Relaxed structures: P63/mmc Cr2AlC(0001) on P63/mmc BN(0001)

7 cells of Cr2AlC(0001) on 9 of BN(0001), with [41-50] along [11-20]; the film is strained by +0.5% and +0.5% in the plane and −0.5% along its normal. The learned potential PET-MAD placed the film on the substrate, for up to three pairs of terminations. DFT then relaxed up to 6 Å on each side of the interface, with the rest of the substrate held and the rest of the film rigid, and the same atoms of each slab alone.

The strained slab of P63/mmc Cr2AlC(0001) alone (14 Al, 14 C and 28 Cr atoms), relaxed in r2SCAN+rVV10:
56
Lattice="7.5069 0 0 -3.7534 6.5011 0 0 0 24" pbc="T T F"
Cr 0.72 0.827 6.748
Cr 3.401 1.756 6.748
Cr -1.425 2.684 6.748
Cr 1.256 3.613 6.748
Cr 3.937 4.542 6.748
Cr -0.889 5.471 6.748
Cr 1.792 6.399 6.748
C 3.937 0.208 7.748
C 6.618 1.137 7.748
C 1.792 2.066 7.748
C 4.473 2.995 7.748
C -0.352 3.923 7.748
C 2.329 4.852 7.748
C -2.497 5.781 7.748
Cr 2.33 0.518 8.833
Cr 5.01 1.447 8.833
Cr 0.185 2.376 8.833
Cr 2.866 3.304 8.833
Cr -1.96 4.233 8.833
Cr 0.721 5.162 8.833
Cr 3.402 6.091 8.833
Al 0.719 0.826 10.914
Al 3.401 1.755 10.914
Al -1.425 2.684 10.914
Al 1.256 3.613 10.914
Al 3.937 4.541 10.914
Al -0.889 5.47 10.914
Al 1.792 6.399 10.914
Cr 2.33 0.514 12.991
Cr 5.011 1.443 12.991
Cr 0.185 2.372 12.991
Cr 2.866 3.301 12.991
Cr -1.959 4.229 12.991
Cr 0.722 5.158 12.991
Cr 3.403 6.087 12.991
C 3.937 0.204 14.068
C 6.618 1.133 14.068
C 1.793 2.062 14.068
C 4.474 2.991 14.068
C -0.352 3.919 14.068
C 2.329 4.848 14.068
C -2.497 5.777 14.068
Cr 0.721 0.823 15.12
Cr 3.402 1.752 15.12
Cr -1.424 2.681 15.12
Cr 1.257 3.61 15.12
Cr 3.938 4.538 15.12
Cr -0.888 5.467 15.12
Cr 1.793 6.396 15.12
Al 2.33 0.517 17.291
Al 5.011 1.446 17.291
Al 0.185 2.374 17.291
Al 2.866 3.303 17.291
Al -1.959 4.232 17.291
Al 0.722 5.161 17.291
Al 3.403 6.089 17.291

The interface (14 Al, 54 B, 14 C, 28 Cr and 54 N atoms), relaxed in r2SCAN+rVV10:
164
Lattice="7.5069 0 0 -3.7534 6.5011 0 0 0 44.8" pbc="T T F"
N 1.268 0.723 7.062
N 3.77 0.723 7.062
N 6.272 0.723 7.062
B 0.017 1.445 7.062
B 2.519 1.445 7.062
B 5.021 1.445 7.062
N 0.016 2.89 7.062
N 2.519 2.89 7.062
N 5.021 2.89 7.062
B -1.234 3.612 7.062
B 1.268 3.612 7.062
B 3.77 3.612 7.062
N -1.235 5.057 7.062
N 1.268 5.057 7.062
N 3.77 5.057 7.062
B -2.486 5.779 7.062
B 0.017 5.779 7.062
B 2.519 5.779 7.062
B 1.242 0.713 10.385
B 3.744 0.713 10.385
B 6.246 0.713 10.385
N -0.01 1.436 10.385
N 2.493 1.436 10.385
N 4.995 1.436 10.385
B -0.01 2.88 10.385
B 2.493 2.88 10.385
B 4.995 2.88 10.385
N -1.261 3.603 10.385
N 1.241 3.603 10.385
N 3.744 3.603 10.385
B -1.261 5.047 10.385
B 1.242 5.047 10.385
B 3.744 5.047 10.385
N -2.512 5.77 10.385
N -0.01 5.77 10.385
N 2.492 5.77 10.385
N 1.251 0.722 13.754
N 3.753 0.722 13.754
N 6.256 0.722 13.754
B 0 1.445 13.754
B 2.502 1.445 13.754
B 5.005 1.445 13.754
N 0 2.889 13.754
N 2.502 2.889 13.754
N 5.005 2.889 13.754
B -1.251 3.612 13.754
B 1.251 3.612 13.754
B 3.753 3.612 13.754
N -1.251 5.056 13.754
N 1.251 5.056 13.754
N 3.753 5.056 13.754
B -2.502 5.779 13.754
B 0 5.779 13.754
B 2.502 5.779 13.754
B 1.251 0.722 16.989
B 3.753 0.722 16.989
B 6.256 0.722 16.989
N 0 1.445 16.989
N 2.502 1.445 16.989
N 5.005 1.445 16.989
B 0 2.889 16.989
B 2.502 2.889 16.989
B 5.005 2.889 16.989
N -1.251 3.612 16.989
N 1.251 3.612 16.989
N 3.753 3.612 16.989
B -1.251 5.056 16.989
B 1.251 5.056 16.989
B 3.753 5.056 16.989
N -2.502 5.779 16.989
N 0 5.779 16.989
N 2.502 5.779 16.989
N 1.25 0.735 20.271
N 3.752 0.735 20.27
N 6.254 0.736 20.271
B -0.001 1.458 20.271
B 2.501 1.458 20.27
B 5.003 1.457 20.27
N -0.001 2.902 20.271
N 2.501 2.902 20.27
N 5.003 2.902 20.27
B -1.252 3.625 20.27
B 1.25 3.625 20.27
B 3.752 3.624 20.27
N -1.253 5.069 20.271
N 1.25 5.07 20.271
N 3.752 5.069 20.271
B -2.504 5.792 20.271
B -0.002 5.791 20.271
B 2.501 5.792 20.271
B 1.241 0.742 23.521
B 3.744 0.741 23.522
B 6.245 0.741 23.525
N -0.01 1.464 23.517
N 2.493 1.463 23.521
N 4.995 1.463 23.524
B -0.01 2.908 23.519
B 2.493 2.908 23.522
B 4.995 2.908 23.524
N -1.261 3.63 23.521
N 1.241 3.63 23.514
N 3.744 3.631 23.524
B -1.26 5.075 23.52
B 1.242 5.074 23.52
B 3.745 5.075 23.525
N -2.511 5.798 23.518
N -0.009 5.797 23.515
N 2.493 5.797 23.526
Al 4.257 0.747 27.326
Al -0.565 1.675 27.325
Al 2.111 2.603 27.325
Al 4.791 3.531 27.327
Al -0.034 4.462 27.333
Al 2.647 5.395 27.33
Al -2.181 6.314 27.334
Cr -0.036 0.126 29.393
Cr 2.646 1.054 29.39
Cr 5.328 1.983 29.391
Cr 0.501 2.912 29.392
Cr 3.181 3.841 29.39
Cr -1.644 4.769 29.393
Cr 1.037 5.698 29.392
C 5.863 0.435 30.456
C 1.038 1.364 30.456
C 3.719 2.293 30.455
C -1.107 3.221 30.456
C 1.574 4.15 30.456
C 4.255 5.079 30.456
C -0.571 6.008 30.456
Cr 4.256 0.745 31.516
Cr -0.57 1.673 31.517
Cr 2.112 2.602 31.516
Cr 4.792 3.53 31.516
Cr -0.033 4.459 31.517
Cr 2.647 5.388 31.517
Cr -2.178 6.317 31.517
Al -0.035 0.126 33.593
Al 2.646 1.055 33.593
Al 5.327 1.983 33.593
Al 0.501 2.912 33.593
Al 3.183 3.841 33.593
Al -1.643 4.77 33.593
Al 1.038 5.698 33.593
Cr 4.257 0.748 35.689
Cr -0.569 1.677 35.689
Cr 2.112 2.606 35.689
Cr 4.793 3.535 35.689
Cr -0.033 4.463 35.689
Cr 2.648 5.392 35.689
Cr -2.178 6.321 35.689
C 5.863 0.438 36.778
C 1.037 1.367 36.778
C 3.718 2.296 36.778
C -1.108 3.224 36.778
C 1.573 4.153 36.778
C 4.254 5.082 36.778
C -0.572 6.011 36.778
Cr -0.036 0.127 37.781
Cr 2.645 1.056 37.781
Cr 5.326 1.984 37.781
Cr 0.501 2.913 37.781
Cr 3.182 3.842 37.781
Cr -1.644 4.771 37.781
Cr 1.037 5.699 37.781

The strained slab of P63/mmc Cr2AlC(0001) alone (14 Al, 14 C and 28 Cr atoms), relaxed in r2SCAN+rVV10:
56
Lattice="7.5069 0 0 -3.7534 6.5011 0 0 0 24" pbc="T T F"
Al 4.258 0.743 6.84
Al -0.567 1.672 6.84
Al 2.114 2.601 6.84
Al 4.795 3.529 6.84
Al -0.031 4.458 6.84
Al 2.65 5.387 6.84
Al -2.176 6.316 6.84
Cr -0.033 0.123 8.906
Cr 2.648 1.052 8.906
Cr 5.329 1.98 8.906
Cr 0.503 2.909 8.906
Cr 3.184 3.838 8.906
Cr -1.642 4.766 8.906
Cr 1.039 5.695 8.906
C 5.866 0.432 9.971
C 1.04 1.361 9.971
C 3.721 2.29 9.971
C -1.105 3.218 9.971
C 1.576 4.147 9.971
C 4.258 5.076 9.971
C -0.568 6.004 9.971
Cr 4.259 0.741 11.032
Cr -0.567 1.67 11.032
Cr 2.114 2.598 11.032
Cr 4.795 3.527 11.032
Cr -0.031 4.456 11.032
Cr 2.65 5.385 11.032
Cr -2.176 6.313 11.032
Al -0.033 0.123 13.106
Al 2.648 1.051 13.106
Al 5.33 1.98 13.106
Al 0.504 2.909 13.106
Al 3.185 3.837 13.106
Al -1.641 4.766 13.106
Al 1.04 5.695 13.106
Cr 4.259 0.745 15.202
Cr -0.567 1.674 15.202
Cr 2.114 2.603 15.202
Cr 4.795 3.531 15.202
Cr -0.031 4.46 15.202
Cr 2.65 5.389 15.202
Cr -2.176 6.317 15.202
C 5.865 0.435 16.291
C 1.039 1.364 16.291
C 3.72 2.292 16.291
C -1.106 3.221 16.291
C 1.575 4.15 16.291
C 4.256 5.079 16.291
C -0.57 6.007 16.291
Cr -0.033 0.123 17.294
Cr 2.648 1.052 17.294
Cr 5.329 1.981 17.294
Cr 0.503 2.91 17.294
Cr 3.184 3.838 17.294
Cr -1.642 4.767 17.294
Cr 1.039 5.696 17.294
